Relaxed point defects in CaTiGeO5 (C2/c)

Each is one defect in a periodic cell, named by the atoms that it adds and removes. Nearby atoms may have rearranged, and its site needn't be the most stable one. Unless it was free, the lattice is the bulk crystal's, which may come from another functional.

Mn in place of one Ca atom (Ca9Ge10MnO50Ti10, charge -1, atomic moments summing to 3.8 μB), relaxed in r2SCAN:
80
Lattice="6.2123 4.4406 -6.5213 7.1282 4.4406 6.5455 10.0054 -4.4406 0.0182" pbc="T T T"
O 15.549 0.698 -4.86
Ge 12.245 1.658 -4.9
Ca 8.877 2.894 -4.91
O 4.397 2.587 -3.958
O 11.094 2.588 -3.929
O 12.956 0.464 -3.811
O 9.619 4.909 -3.809
Ti 11.456 4.437 -3.252
Ti 14.783 -0.039 -3.237
O 9.942 -0.471 -2.717
O 6.629 3.963 -2.723
O 13.275 3.982 -2.663
O 8.481 1.86 -2.601
O 15.164 1.877 -2.553
O 11.83 6.306 -2.574
Ge 10.709 -1.617 -1.617
O 7.339 -0.642 -1.644
O 14.061 -0.593 -1.631
Ca 3.992 1.547 -1.561
Ca 10.654 1.53 -1.555
Ge 7.373 2.808 -1.602
Ge 14.051 2.841 -1.569
Ge 20.709 2.816 -1.586
O 10.682 3.832 -1.624
O 17.345 3.84 -1.628
Ca 14.004 5.995 -1.554
Ca 17.354 1.529 -1.543
O 9.549 -2.642 -0.784
O 6.179 1.83 -0.74
O 12.901 1.845 -0.676
O 9.563 6.268 -0.688
O 16.222 6.283 -0.695
O 11.514 -0.532 -0.486
O 4.864 -0.615 -0.394
O 8.139 3.879 -0.42
O 14.824 3.91 -0.398
O 21.473 3.901 -0.413
Ti 9.999 -4.399 0.004
Ti 6.731 0.012 0.009
Ti 13.337 0.011 0.032
Ti 10.016 4.42 0.025
Ti 16.694 4.469 0.029
O 8.497 0.795 0.227
O 1.881 0.546 0.412
O 15.224 0.558 0.448
O 11.879 4.989 0.449
O 18.586 5.085 0.42
O 13.78 -1.83 0.742
O 13.781 7.07 0.745
O 10.479 2.61 0.786
O 17.139 2.623 0.75
O 7.275 -1.759 0.857
Ge 2.62 1.606 1.616
Ge 9.29 1.566 1.593
Ge 15.989 1.614 1.642
Ca 6.008 2.893 1.603
Ca 12.666 2.886 1.636
Ca 19.336 2.902 1.635
Ge 12.648 6.051 1.633
O 6.024 0.606 1.654
O 12.644 0.59 1.652
O 9.323 5.04 1.662
O 16.001 5.041 1.672
Mn 9.311 -1.708 1.945
O 9.963 0.24 2.55
O 11.48 -1.916 2.611
O 8.243 2.535 2.646
O 14.86 2.565 2.613
O 16.745 0.453 2.737
O 13.397 4.906 2.741
Ti 11.876 -0.046 3.266
Ti 8.589 4.429 3.284
Ti 15.24 4.435 3.29
O 13.72 -0.506 3.81
O 12.216 1.839 3.904
O 10.427 4.007 3.871
O 18.963 1.867 3.955
Ca 14.47 1.519 4.919
Ge 11.183 2.827 4.943
O 7.813 3.844 4.906

Mn in place of one Ca atom (Ca9Ge10MnO50Ti10, charge +5, atomic moments summing to 1.9 μB), loosely relaxed in r2SCAN:
80
Lattice="6.2123 4.4406 -6.5213 7.1282 4.4406 6.5455 10.0054 -4.4406 0.0182" pbc="T T T"
Ge 12.137 1.616 -4.944
Ca 8.833 2.866 -4.887
O 15.103 2.368 -4.699
O 4.324 2.605 -3.956
O 11.052 2.622 -3.985
O 13.039 0.536 -3.885
O 9.616 4.978 -3.742
Ti 11.498 4.489 -3.401
Ti 14.606 -0.091 -3.019
O 6.498 3.902 -2.796
O 10.028 -0.498 -2.701
O 8.539 1.848 -2.638
O 13.117 3.869 -2.558
O 11.866 6.298 -2.575
O 15.157 1.688 -2.412
Ca 10.735 1.551 -1.678
Ge 7.392 2.811 -1.715
O 17.304 3.812 -1.698
Ge 10.72 -1.643 -1.573
O 13.8 -0.682 -1.595
O 7.426 -0.581 -1.645
Ca 4.068 1.48 -1.624
Ca 17.381 1.508 -1.6
Ge 14.027 2.742 -1.554
O 10.742 3.879 -1.645
Ca 13.974 5.854 -1.506
Ge 10.794 7.245 -1.547
O 6.363 1.839 -0.655
O 8.302 3.935 -0.678
O 16.203 6.241 -0.677
O 12.887 1.741 -0.637
O 9.623 6.314 -0.62
O 9.632 -2.562 -0.482
O 4.812 -0.538 -0.49
O 14.801 3.843 -0.416
O 21.552 3.97 -0.405
O 11.317 -0.656 -0.159
Ti 6.617 -0.074 -0.1
Ti 16.651 4.397 0.03
Ti 9.993 4.512 0.076
Ti 13.423 0.03 0.2
O 6.999 -1.886 0.535
O 8.791 0.245 0.459
O 1.804 0.466 0.532
O 15.224 0.488 0.517
O 18.481 4.927 0.492
O 11.845 4.967 0.492
O 13.803 -1.869 0.722
O 10.415 2.612 0.661
O 17.104 2.562 0.684
O 13.712 7.095 0.783
Mn 9.969 -1.026 1.206
O 6.145 0.587 1.633
Ge 2.636 1.597 1.591
Ge 9.284 1.626 1.551
Ca 12.655 2.921 1.644
O 15.982 5 1.643
O 12.703 0.616 1.715
Ge 15.997 1.612 1.673
Ca 5.995 2.884 1.663
Ca 19.265 2.943 1.652
O 9.252 5.05 1.661
Ge 12.597 6.061 1.684
O 11.401 -1.791 2.358
O 10.163 0.299 2.441
O 8.209 2.512 2.588
O 14.869 2.576 2.624
O 16.759 0.482 2.806
O 13.401 4.95 2.79
Ti 8.601 4.442 3.249
Ti 15.252 4.441 3.248
Ti 12.031 -0.012 3.41
O 10.393 3.916 3.797
O 13.759 -0.555 3.85
O 12.26 1.813 3.983
O 18.967 1.774 4.087
Ca 14.565 1.552 4.912
Ge 11.123 2.782 4.935
O 7.812 3.737 4.891
Ti 7.223 4.341 6.392

Mn in place of one Ca atom (Ca9Ge10MnO50Ti10, atomic moments summing to 4.7 μB), loosely relaxed in r2SCAN:
80
Lattice="6.2123 4.4406 -6.5213 7.1282 4.4406 6.5455 10.0054 -4.4406 0.0182" pbc="T T T"
O 15.552 0.697 -4.863
Ge 12.241 1.654 -4.898
Ca 8.867 2.897 -4.903
O 4.401 2.588 -3.952
O 11.095 2.587 -3.923
O 12.962 0.464 -3.81
O 9.628 4.913 -3.817
Ti 8.103 -0.013 -3.234
Ti 14.782 -0.04 -3.238
Ti 11.451 4.437 -3.243
O 9.936 -0.472 -2.719
O 6.626 3.962 -2.729
O 13.266 3.984 -2.658
O 8.479 1.853 -2.601
O 15.161 1.881 -2.568
O 11.825 6.307 -2.579
Ge 10.711 -1.618 -1.622
O 7.34 -0.636 -1.648
O 14.074 -0.583 -1.628
Ca 3.995 1.547 -1.56
Ca 10.665 1.534 -1.573
Ge 7.372 2.808 -1.607
Ge 14.054 2.841 -1.575
Ge 20.71 2.813 -1.582
O 10.679 3.839 -1.626
O 17.347 3.855 -1.634
Ca 14.005 5.999 -1.558
Ca 17.351 1.529 -1.545
O 9.554 -2.632 -0.771
O 6.185 1.831 -0.734
O 12.908 1.847 -0.672
O 9.562 6.269 -0.682
O 16.225 6.282 -0.685
O 11.533 -0.531 -0.501
O 4.874 -0.62 -0.404
O 8.146 3.878 -0.426
O 14.84 3.907 -0.408
O 21.481 3.904 -0.42
Ti 9.999 -4.395 0.008
Ti 6.725 0.015 0.025
Ti 13.335 0.015 0.031
Ti 10.012 4.419 0.03
Ti 16.688 4.474 0.049
O 8.49 0.774 0.249
O 1.872 0.551 0.415
O 18.572 5.077 0.428
O 15.211 0.562 0.453
O 11.866 4.991 0.452
O 13.774 -1.825 0.736
O 17.133 2.625 0.741
O 13.775 7.073 0.736
O 7.265 -1.768 0.846
O 10.476 2.606 0.773
Ge 2.62 1.61 1.615
Ge 9.297 1.564 1.597
Ge 15.988 1.616 1.643
Ca 6.01 2.894 1.597
Ca 12.666 2.889 1.632
Ca 19.332 2.896 1.641
Ge 12.646 6.054 1.63
O 6.023 0.601 1.656
O 12.648 0.581 1.654
O 9.324 5.031 1.661
O 16.009 5.036 1.668
Mn 9.308 -1.705 1.931
O 9.981 0.236 2.546
O 11.486 -1.912 2.619
O 14.863 2.563 2.62
O 16.755 0.452 2.728
O 8.253 2.533 2.653
O 13.413 4.908 2.725
Ti 11.88 -0.048 3.279
Ti 8.587 4.425 3.287
O 13.702 -0.509 3.82
O 12.202 1.833 3.892
O 18.96 1.864 3.948
O 10.419 4.004 3.874
Ca 14.47 1.523 4.935
Ge 11.18 2.824 4.943
O 7.813 3.854 4.903

Mn in place of one Ca atom (Ca9Ge10MnO50Ti10, charge +2, atomic moments summing to 2.9 μB), loosely relaxed in r2SCAN:
80
Lattice="6.2123 4.4406 -6.5213 7.1282 4.4406 6.5455 10.0054 -4.4406 0.0182" pbc="T T T"
Ge 12.345 1.686 -4.857
Ca 8.878 2.887 -4.887
O 15.557 0.821 -4.832
Mn 15.539 2.555 -4.468
O 4.404 2.571 -3.969
O 11.153 2.62 -3.938
O 12.978 0.428 -3.793
O 9.577 4.97 -3.781
Ti 11.435 4.473 -3.264
Ti 14.75 -0.145 -3.206
Ti 8.089 -0.031 -3.202
O 9.922 -0.481 -2.725
O 15.13 1.995 -2.727
O 6.614 3.997 -2.714
O 8.458 1.854 -2.623
O 13.225 4.076 -2.618
O 11.816 6.332 -2.592
O 17.322 3.84 -1.656
Ge 10.71 -1.615 -1.629
O 7.369 -0.703 -1.607
O 14.112 -0.594 -1.611
Ca 10.664 1.521 -1.6
Ge 7.378 2.821 -1.612
Ge 20.684 2.799 -1.585
Ge 14.028 2.921 -1.592
O 10.654 3.832 -1.641
Ca 14.014 6.018 -1.556
Ca 3.931 1.532 -1.482
Ca 17.371 1.512 -1.46
O 6.164 1.822 -0.773
O 9.565 -2.612 -0.731
O 12.945 1.846 -0.725
O 9.574 6.252 -0.653
O 16.235 6.286 -0.657
O 11.558 -0.516 -0.543
O 21.468 3.941 -0.47
O 4.972 -0.708 -0.369
O 8.146 3.874 -0.415
O 14.884 3.903 -0.418
Ti 6.745 0.115 -0.003
Ti 10.041 4.371 0.005
Ti 13.316 0.037 0.063
O 8.478 0.881 0.144
Ti 16.724 4.51 0.082
O 1.885 0.522 0.38
O 18.66 5.177 0.41
O 15.208 0.579 0.461
O 11.884 4.96 0.451
O 17.158 2.642 0.744
O 13.722 -1.805 0.771
O 10.482 2.574 0.796
O 13.751 7.107 0.759
O 7.56 -1.683 1.225
O 6.02 0.619 1.636
O 12.587 0.582 1.638
Ge 9.27 1.521 1.571
Ge 2.556 1.599 1.598
Ge 16.008 1.633 1.64
Ca 5.977 2.922 1.644
Ca 12.666 2.889 1.629
Ca 19.337 2.898 1.634
Ge 12.659 6.026 1.624
O 9.347 5.022 1.666
O 16.027 5.011 1.675
O 9.842 0.044 2.423
O 11.272 -1.945 2.506
O 14.859 2.558 2.615
O 16.767 0.469 2.739
O 8.301 2.513 2.675
O 13.418 4.895 2.737
Ti 8.638 4.442 3.229
Ti 11.827 -0.054 3.29
O 13.612 -0.6 3.767
O 12.132 1.799 3.849
O 18.959 1.86 3.947
O 10.416 4.018 3.952
Ca 14.503 1.47 4.789
O 7.78 3.859 4.893
Ge 11.202 2.814 4.973
Ti 17.147 0.02 6.45

Mn in place of one Ca atom (Ca9Ge10MnO50Ti10, charge +4, atomic moments summing to 1 μB), loosely relaxed in r2SCAN:
80
Lattice="6.2123 4.4406 -6.5213 7.1282 4.4406 6.5455 10.0054 -4.4406 0.0182" pbc="T T T"
Ca 8.727 2.852 -4.866
Ge 12.203 1.627 -4.842
O 15.708 2.364 -4.663
O 4.356 2.596 -3.982
O 11.037 2.586 -3.941
O 13.148 0.553 -3.818
O 9.549 4.918 -3.765
Ti 11.284 4.463 -3.36
Ti 8.13 -0.025 -3.238
O 13.66 3.529 -3.075
Ti 14.753 -0.147 -3.004
O 6.632 3.773 -2.968
O 9.96 -0.552 -2.789
O 11.902 6.245 -2.578
O 8.589 1.785 -2.541
O 15.365 1.522 -2.231
Ca 4.021 1.446 -1.735
Ca 10.798 1.506 -1.684
Ge 7.432 2.81 -1.708
Ge 10.718 -1.666 -1.648
O 7.398 -0.611 -1.553
O 10.971 3.84 -1.633
O 17.38 3.882 -1.593
Ca 14.109 5.878 -1.649
Ge 10.835 7.24 -1.586
O 14.07 -0.742 -1.539
Ca 17.521 1.54 -1.54
Ge 14.228 2.643 -1.538
O 9.602 -2.753 -0.822
O 12.943 1.799 -0.695
O 6.314 1.866 -0.68
O 9.685 6.27 -0.68
O 11.518 -0.548 -0.551
O 8.264 3.935 -0.64
O 16.238 6.272 -0.634
O 4.771 -0.529 -0.517
O 14.815 3.931 -0.518
O 21.53 3.943 -0.403
Ti 6.5 0.05 -0.109
Ti 10.111 4.424 -0.078
Ti 13.234 -0.015 0.137
Ti 16.688 4.443 0.078
O 18.568 5.002 0.531
O 1.682 0.485 0.608
O 15.065 0.502 0.622
O 10.443 2.516 0.615
O 11.866 4.898 0.573
O 13.696 -1.875 0.747
O 8.515 0.339 0.656
O 17.069 2.59 0.707
O 13.707 7.031 0.674
O 7.157 -1.701 0.874
Ge 12.537 -2.825 1.647
Ge 9.31 1.685 1.626
Ca 5.906 2.92 1.65
Ca 19.342 2.91 1.612
O 9.308 5.018 1.562
O 6.022 0.58 1.673
O 12.419 0.572 1.665
Ge 15.939 1.622 1.673
Ca 12.628 2.906 1.699
O 15.913 5.003 1.656
Ge 12.641 6.043 1.674
Mn 8.496 -0.87 1.991
O 8.122 2.632 2.468
O 14.814 2.578 2.646
O 11.556 -1.886 2.771
O 9.681 0.355 2.807
O 16.75 0.508 2.784
O 13.408 4.98 2.859
Ti 8.595 4.487 3.117
Ti 12.033 -0.075 3.401
O 10.407 3.846 3.695
O 13.814 -0.54 3.8
O 18.996 1.805 3.946
O 12.28 1.8 3.974
O 7.911 3.72 4.832
Ca 14.554 1.54 4.9
Ge 11.127 2.769 4.891
Ti 7.213 4.342 6.281

Mn in place of one Ca atom (Ca9Ge10MnO50Ti10, charge +5, atomic moments summing to 2 μB), loosely relaxed in HSE06:
80
Lattice="6.2123 4.4406 -6.5213 7.1282 4.4406 6.5455 10.0054 -4.4406 0.0182" pbc="T T T"
Ge 12.129 1.6 -4.908
Ca 8.843 2.859 -4.866
O 14.99 2.247 -4.79
O 4.345 2.617 -3.959
O 11.061 2.633 -3.976
O 12.989 0.496 -3.85
O 9.626 4.978 -3.741
Ti 11.528 4.494 -3.404
Ti 14.605 -0.08 -3.005
O 6.499 3.914 -2.772
O 9.995 -0.516 -2.7
O 8.521 1.837 -2.626
O 13.134 3.887 -2.568
O 11.863 6.295 -2.563
O 15.132 1.69 -2.421
Ge 7.398 2.825 -1.712
O 17.319 3.808 -1.695
Ge 10.741 -1.615 -1.58
O 13.848 -0.68 -1.584
O 7.414 -0.617 -1.641
Ca 4.06 1.481 -1.6
Ca 10.72 1.54 -1.642
Ca 17.345 1.51 -1.573
Ge 14.034 2.757 -1.563
O 10.715 3.875 -1.639
Ge 10.785 7.251 -1.556
Ca 14.002 5.869 -1.548
O 6.375 1.823 -0.67
O 8.282 3.938 -0.653
O 16.223 6.246 -0.669
O 12.91 1.768 -0.624
O 9.638 6.314 -0.611
O 4.884 -0.574 -0.502
O 14.836 3.87 -0.462
O 21.577 3.993 -0.454
O 9.704 -2.504 -0.391
O 11.338 -0.554 -0.232
Ti 6.664 -0.029 -0.124
Ti 16.648 4.411 0.029
Ti 9.973 4.512 0.094
Ti 13.421 0.045 0.21
O 8.749 0.276 0.445
O 15.225 0.485 0.545
O 11.825 4.959 0.506
O 18.483 4.96 0.486
O 7.043 -1.892 0.612
O 1.81 0.431 0.557
O 13.775 -1.868 0.713
O 10.396 2.624 0.682
O 17.094 2.58 0.692
O 13.701 7.086 0.769
Mn 10 -1.05 1.11
O 6.11 0.594 1.626
Ge 2.64 1.58 1.598
Ge 9.287 1.602 1.561
Ca 12.636 2.908 1.638
Ca 19.27 2.943 1.639
O 12.712 0.605 1.711
Ge 16.004 1.616 1.679
Ca 5.985 2.888 1.677
O 15.99 4.986 1.652
O 9.263 5.057 1.676
Ge 12.587 6.055 1.676
O 11.375 -1.806 2.3
O 10.151 0.271 2.416
O 8.228 2.524 2.589
O 14.87 2.579 2.617
O 16.782 0.498 2.808
O 13.419 4.943 2.756
Ti 15.24 4.435 3.234
Ti 8.61 4.439 3.252
Ti 11.987 -0.03 3.398
O 13.72 -0.573 3.85
O 10.383 3.928 3.841
O 12.227 1.792 3.96
O 18.964 1.771 4.111
Ca 14.539 1.534 4.889
Ge 11.141 2.782 4.94
O 7.821 3.755 4.897
Ti 7.247 4.32 6.401

Mn in place of one Ca atom (Ca9Ge10MnO50Ti10, charge +4, atomic moments summing to 1.1 μB), loosely relaxed in HSE06:
80
Lattice="6.2123 4.4406 -6.5213 7.1282 4.4406 6.5455 10.0054 -4.4406 0.0182" pbc="T T T"
Ca 8.722 2.837 -4.874
Ge 12.223 1.626 -4.834
O 4.366 2.59 -3.977
O 11.061 2.592 -3.936
O 13.143 0.541 -3.807
O 9.538 4.933 -3.783
Ti 11.262 4.471 -3.374
O 13.706 3.582 -3.05
Ti 14.744 -0.154 -2.982
O 6.618 3.785 -2.914
O 9.939 -0.551 -2.764
O 8.574 1.783 -2.555
O 11.878 6.244 -2.592
O 15.351 1.528 -2.246
Ge 10.719 -1.666 -1.651
Ca 4.015 1.449 -1.74
Ca 10.799 1.517 -1.688
Ge 7.432 2.8 -1.697
O 10.955 3.854 -1.643
O 17.397 3.863 -1.587
Ca 14.104 5.883 -1.645
Ge 10.814 7.236 -1.604
O 14.076 -0.746 -1.533
O 7.395 -0.606 -1.548
Ca 17.496 1.516 -1.529
Ge 14.238 2.647 -1.534
O 9.618 -2.76 -0.83
O 6.327 1.842 -0.675
O 12.955 1.803 -0.695
O 9.684 6.259 -0.686
O 11.534 -0.539 -0.582
O 8.28 3.913 -0.639
O 16.25 6.258 -0.638
O 4.789 -0.538 -0.539
O 14.834 3.928 -0.516
O 21.534 3.935 -0.446
Ti 6.508 0.033 -0.112
Ti 10.118 4.428 -0.091
Ti 16.693 4.438 0.088
Ti 13.219 -0.007 0.151
O 1.671 0.464 0.613
O 15.056 0.494 0.635
O 10.451 2.534 0.618
O 11.854 4.902 0.579
O 18.563 5.001 0.559
O 8.504 0.37 0.701
O 17.056 2.587 0.706
O 13.698 7.028 0.674
O 13.663 -1.869 0.755
O 7.188 -1.713 0.896
Ge 12.506 -2.829 1.634
Ge 9.333 1.715 1.641
Ca 5.909 2.899 1.639
Ca 19.345 2.905 1.615
O 9.308 5.011 1.562
O 6.004 0.558 1.673
O 12.427 0.569 1.662
Ge 15.937 1.613 1.671
Ca 12.644 2.907 1.686
O 15.935 4.989 1.66
Ge 12.639 6.042 1.67
O 9.566 -2.032 1.86
Mn 8.519 -0.832 2.012
O 8.132 2.639 2.475
O 14.828 2.578 2.649
O 11.476 -1.889 2.728
O 9.737 0.394 2.802
O 16.76 0.501 2.762
O 13.431 4.97 2.822
Ti 8.594 4.496 3.1
Ti 15.264 4.412 3.303
Ti 11.996 -0.056 3.414
O 10.395 3.848 3.711
O 13.753 -0.563 3.801
O 18.986 1.805 3.939
O 12.263 1.793 3.975
O 7.912 3.722 4.834
Ca 14.565 1.54 4.906
Ge 11.118 2.77 4.889
Ti 7.211 4.336 6.261

Mn in place of one Ca atom (Ca9Ge10MnO50Ti10, charge +3, atomic moments summing to 2 μB), loosely relaxed in HSE06:
80
Lattice="6.2123 4.4406 -6.5213 7.1282 4.4406 6.5455 10.0054 -4.4406 0.0182" pbc="T T T"
Ca 8.746 2.845 -4.884
Ge 12.194 1.604 -4.845
O 15.518 2.285 -4.627
O 4.38 2.615 -3.986
O 11.048 2.563 -3.928
O 9.638 4.846 -3.856
O 13.113 0.533 -3.804
O 17.956 2.524 -3.637
Ti 11.344 4.433 -3.365
Ti 14.743 -0.113 -2.996
O 13.588 3.587 -3.01
O 6.62 3.822 -2.921
O 9.942 -0.539 -2.766
O 8.568 1.798 -2.559
O 11.884 6.257 -2.59
O 15.326 1.56 -2.236
Ge 10.717 -1.664 -1.657
Ca 4.022 1.473 -1.746
Ca 10.786 1.516 -1.667
Ge 7.432 2.824 -1.709
Ca 14.127 5.903 -1.677
O 14.078 -0.72 -1.55
O 7.374 -0.586 -1.58
O 10.959 3.851 -1.637
O 17.368 3.894 -1.58
Ge 10.824 7.264 -1.602
Ca 17.49 1.554 -1.538
Ge 14.186 2.679 -1.543
O 9.608 -2.757 -0.848
O 12.949 1.8 -0.665
O 6.31 1.879 -0.697
O 8.275 3.941 -0.65
O 9.692 6.27 -0.696
O 11.543 -0.549 -0.584
O 16.257 6.283 -0.637
O 4.777 -0.502 -0.545
O 14.81 3.948 -0.518
O 21.56 3.918 -0.397
Ti 6.509 0.061 -0.129
Ti 10.114 4.43 -0.09
Ti 16.671 4.44 0.071
Ti 13.232 -0.017 0.151
O 8.511 0.366 0.604
O 15.064 0.485 0.637
O 10.438 2.538 0.621
O 11.854 4.907 0.582
O 18.545 4.971 0.553
O 13.693 -1.883 0.728
O 1.65 0.511 0.652
O 17.048 2.592 0.709
O 13.72 7.04 0.679
O 7.081 -1.713 0.825
Ge 9.326 1.651 1.607
Ca 5.928 2.903 1.64
Ca 19.35 2.898 1.608
O 9.315 5.018 1.556
O 12.441 0.548 1.67
O 6.052 0.578 1.663
Ge 2.568 1.602 1.654
Ge 15.935 1.611 1.674
Ca 12.619 2.891 1.714
O 15.922 5.005 1.657
Ge 12.646 6.056 1.659
Mn 8.404 -0.836 1.979
O 8.163 2.618 2.477
O 14.83 2.585 2.641
O 16.782 0.492 2.739
O 9.738 0.341 2.764
O 13.417 4.982 2.824
Ti 8.612 4.477 3.096
Ti 15.258 4.421 3.294
Ti 12.002 -0.12 3.395
O 10.405 3.87 3.714
O 13.821 -0.447 3.87
O 18.986 1.81 3.927
O 12.269 1.807 3.967
O 7.922 3.744 4.838
Ge 11.137 2.779 4.882
Ca 14.522 1.564 4.958
Ti 7.223 4.358 6.276

Mn in place of one Ca atom (Ca9Ge10MnO50Ti10, charge +2, atomic moments summing to 2.9 μB), loosely relaxed in HSE06:
80
Lattice="6.2123 4.4406 -6.5213 7.1282 4.4406 6.5455 10.0054 -4.4406 0.0182" pbc="T T T"
Ca 8.876 2.877 -4.887
O 15.554 0.833 -4.82
Ge 12.35 1.675 -4.846
Mn 15.538 2.549 -4.468
O 4.418 2.575 -3.967
O 11.167 2.622 -3.933
O 12.981 0.417 -3.79
O 9.584 4.965 -3.796
Ti 11.436 4.474 -3.269
Ti 14.74 -0.156 -3.191
Ti 8.091 -0.033 -3.197
O 9.913 -0.479 -2.709
O 15.121 2.003 -2.743
O 6.599 4.001 -2.699
O 8.45 1.85 -2.62
O 13.215 4.083 -2.611
O 11.8 6.329 -2.594
O 17.334 3.845 -1.656
Ge 10.715 -1.612 -1.631
O 7.369 -0.683 -1.609
O 14.115 -0.588 -1.61
Ca 10.671 1.532 -1.603
Ge 7.375 2.824 -1.618
Ge 20.684 2.807 -1.584
Ge 14.027 2.932 -1.599
O 10.662 3.843 -1.64
Ca 14.021 6.027 -1.571
Ca 3.933 1.534 -1.487
Ca 17.387 1.518 -1.456
O 6.171 1.825 -0.771
O 9.589 -2.61 -0.718
O 12.966 1.847 -0.728
O 16.247 6.281 -0.656
O 11.574 -0.509 -0.566
O 9.589 6.253 -0.649
O 21.482 3.949 -0.49
O 4.973 -0.696 -0.398
O 8.162 3.876 -0.441
O 14.897 3.91 -0.445
Ti 6.736 0.125 -0.005
Ti 10.045 4.37 -0.005
Ti 13.308 0.039 0.075
Ti 16.719 4.51 0.089
O 8.456 0.872 0.178
O 1.872 0.511 0.398
O 18.652 5.167 0.439
O 15.192 0.57 0.484
O 11.87 4.957 0.469
O 17.147 2.638 0.739
O 13.735 7.108 0.748
O 13.702 -1.809 0.767
O 10.47 2.572 0.787
O 7.56 -1.708 1.222
O 6.008 0.611 1.632
O 12.584 0.572 1.639
Ge 9.273 1.52 1.58
Ge 2.547 1.592 1.6
Ge 16.004 1.627 1.641
Ca 5.972 2.911 1.648
Ca 12.659 2.879 1.636
Ca 19.335 2.889 1.636
Ge 12.661 6.024 1.622
O 9.344 5.011 1.66
O 16.034 5.004 1.669
O 9.85 0.051 2.431
O 11.268 -1.945 2.502
O 14.87 2.559 2.621
O 16.78 0.465 2.72
O 8.308 2.521 2.673
O 13.436 4.894 2.713
Ti 8.642 4.446 3.214
Ti 11.826 -0.055 3.304
O 13.603 -0.593 3.784
O 12.12 1.796 3.852
O 18.95 1.855 3.944
O 10.404 4.019 3.957
Ca 14.502 1.49 4.809
O 7.783 3.867 4.891
Ge 11.196 2.816 4.967
Ti 7.15 4.459 6.411

Mn in place of one Ca atom (Ca9Ge10MnO50Ti10, charge +1, atomic moments summing to 3.9 μB), loosely relaxed in HSE06:
80
Lattice="6.2123 4.4406 -6.5213 7.1282 4.4406 6.5455 10.0054 -4.4406 0.0182" pbc="T T T"
O 15.551 0.84 -4.85
Ge 12.312 1.683 -4.886
Ca 8.868 2.885 -4.882
O 4.413 2.619 -3.967
O 11.139 2.617 -3.939
O 12.971 0.461 -3.801
O 9.613 4.948 -3.802
Ti 11.462 4.452 -3.263
Ti 14.755 -0.052 -3.178
Ti 8.093 -0.019 -3.213
O 9.92 -0.476 -2.717
O 6.604 3.969 -2.709
O 8.462 1.846 -2.606
O 15.149 1.901 -2.581
O 13.228 4.011 -2.608
O 11.814 6.313 -2.577
O 17.333 3.852 -1.653
Ge 10.716 -1.612 -1.636
O 7.359 -0.66 -1.634
O 14.087 -0.568 -1.616
Ca 10.683 1.538 -1.605
Ge 7.368 2.806 -1.608
Ge 20.695 2.803 -1.58
Ge 14.058 2.866 -1.572
O 10.665 3.844 -1.628
Ca 14.011 6.005 -1.562
Ca 17.347 1.519 -1.492
Ca 3.981 1.558 -1.538
O 9.586 -2.627 -0.756
O 6.18 1.815 -0.749
O 12.937 1.856 -0.661
O 9.577 6.257 -0.659
O 16.236 6.282 -0.668
O 11.554 -0.515 -0.547
O 21.485 3.934 -0.473
O 4.948 -0.68 -0.407
O 8.153 3.874 -0.439
O 14.872 3.925 -0.43
Ti 6.745 0.044 0.021
Ti 10.029 4.386 -0.003
Ti 13.309 0.037 0.069
Ti 16.696 4.498 0.079
O 8.459 0.833 0.204
O 1.875 0.51 0.415
O 18.609 5.129 0.439
O 15.19 0.557 0.494
O 11.849 4.978 0.486
O 13.733 -1.819 0.741
O 17.131 2.633 0.739
O 13.741 7.1 0.745
O 10.464 2.582 0.786
O 7.424 -1.709 1.011
O 6.015 0.607 1.649
Ge 9.278 1.528 1.583
Ge 2.592 1.591 1.598
Ge 15.997 1.62 1.648
Ca 5.991 2.896 1.617
Ca 12.654 2.883 1.635
Ca 19.34 2.903 1.641
Ge 12.641 6.053 1.636
O 12.601 0.567 1.653
O 9.325 5.016 1.663
O 16.024 5.019 1.669
Mn 9.389 -1.819 1.942
O 9.881 0.087 2.447
O 11.364 -1.926 2.514
O 14.867 2.562 2.621
O 16.773 0.459 2.726
O 8.301 2.521 2.671
O 13.429 4.913 2.715
Ti 8.629 4.444 3.231
Ti 11.849 -0.067 3.301
O 13.633 -0.571 3.803
O 12.131 1.803 3.859
O 18.958 1.861 3.942
O 10.41 4.021 3.934
Ca 14.498 1.508 4.862
O 7.797 3.863 4.901
Ge 11.184 2.818 4.958
Ti 17.154 0.022 6.463
